Relaxed structures: In0.1875Ga0.8125As0.25Sb0.75/In0.625Al0.375As0.5Sb0.5 on GaSb(001)

Each layer is strained to the substrate's lattice, and an alloy is one quasirandom cell.

A superlattice of the two layers (Al11As18Ga19In18Sb30), relaxed in r2SCAN:
96
Lattice="8.6394 0 0 0 8.6394 0 0 0 36.7105" pbc="T T T"
Ga 0.007 4.283 0.606
Ga 4.314 4.374 0.599
Ga 4.207 8.638 0.742
In 0.139 0.028 0.797
Sb 6.479 4.222 2.109
Sb 6.399 0.119 2.237
Sb 2.168 4.339 2.161
As 2.268 0.011 2.341
Ga 2.137 2.132 3.714
Ga 2.205 6.542 3.695
Ga 6.538 2.208 3.81
In 6.455 6.451 3.75
As 0.032 2.243 5.134
Sb 4.316 2.17 5.279
Sb 0.112 6.41 5.284
Sb 4.23 6.49 5.399
Ga 0.045 4.182 6.727
In 0.019 0.146 6.756
Ga 4.298 4.281 6.84
Ga 4.309 0.055 6.873
Sb 2.161 4.247 8.347
Sb 6.494 4.267 8.315
Sb 6.425 0.049 8.433
Sb 2.222 0.062 8.457
Ga 2.184 6.441 9.816
Ga 6.464 6.452 9.837
Ga 2.189 2.193 10.005
Ga 6.453 2.186 10.004
As 0.026 2.242 11.285
Sb 0.018 6.392 11.3
As 4.292 2.159 11.392
Sb 4.308 6.471 11.413
In 0.1 0.101 12.822
Ga 0.038 4.202 12.781
Ga 4.306 4.179 12.818
Ga 4.227 0.134 12.889
Sb 6.503 4.183 14.283
As 2.221 0.065 14.4
Sb 6.429 0.129 14.368
Sb 2.165 4.28 14.368
Ga 2.193 6.597 15.758
Ga 2.108 2.075 15.903
In 6.459 6.451 15.881
Ga 6.595 2.182 15.989
Sb 4.333 2.068 17.386
As 0.046 2.203 17.368
Sb 0.139 6.404 17.401
Sb 4.195 6.581 17.476
Al 0.125 4.189 18.888
In 0.003 0.075 18.969
In 4.217 4.282 19.032
Al 4.315 0.044 19.085
As 2.236 0.109 20.431
As 2.022 4.195 20.474
Sb 6.61 4.317 20.507
As 6.401 8.633 20.473
Al 2.134 2.133 21.841
Al 6.499 2.019 21.909
In 2.164 6.491 21.867
Al 6.424 6.611 21.945
As 4.376 6.524 23.326
Sb 4.296 2.146 23.364
Sb 0.026 2.003 23.467
Sb 8.56 6.597 23.538
In 4.346 4.449 24.927
In 4.246 8.542 25.047
In 8.61 4.279 25.087
Al 0.121 8.636 25.203
As 2.113 8.579 26.643
Sb 2.217 4.347 26.715
Sb 6.55 8.595 26.664
Sb 6.411 4.351 26.772
In 2.229 2.023 28.266
In 6.354 2.112 28.387
In 2.142 6.582 28.391
In 6.487 6.512 28.516
As 4.264 1.991 29.951
Sb 0.003 2.233 29.97
As 0.033 6.429 30.012
As 4.277 6.635 29.969
In 4.238 4.308 31.273
Al 4.299 0 31.439
Al 0.084 4.437 31.463
In 8.608 8.566 31.556
As 2.122 4.289 32.843
As 2.279 0.057 32.876
Sb 6.487 4.365 32.954
As 6.31 8.602 32.96
Al 2.176 2.179 34.16
Al 6.428 2.043 34.324
In 2.285 6.485 34.369
Al 6.294 6.602 34.461
Sb 0.043 2.172 35.733
Sb 4.242 2.154 35.834
Sb 8.558 6.457 35.855
As 4.36 6.536 36.03
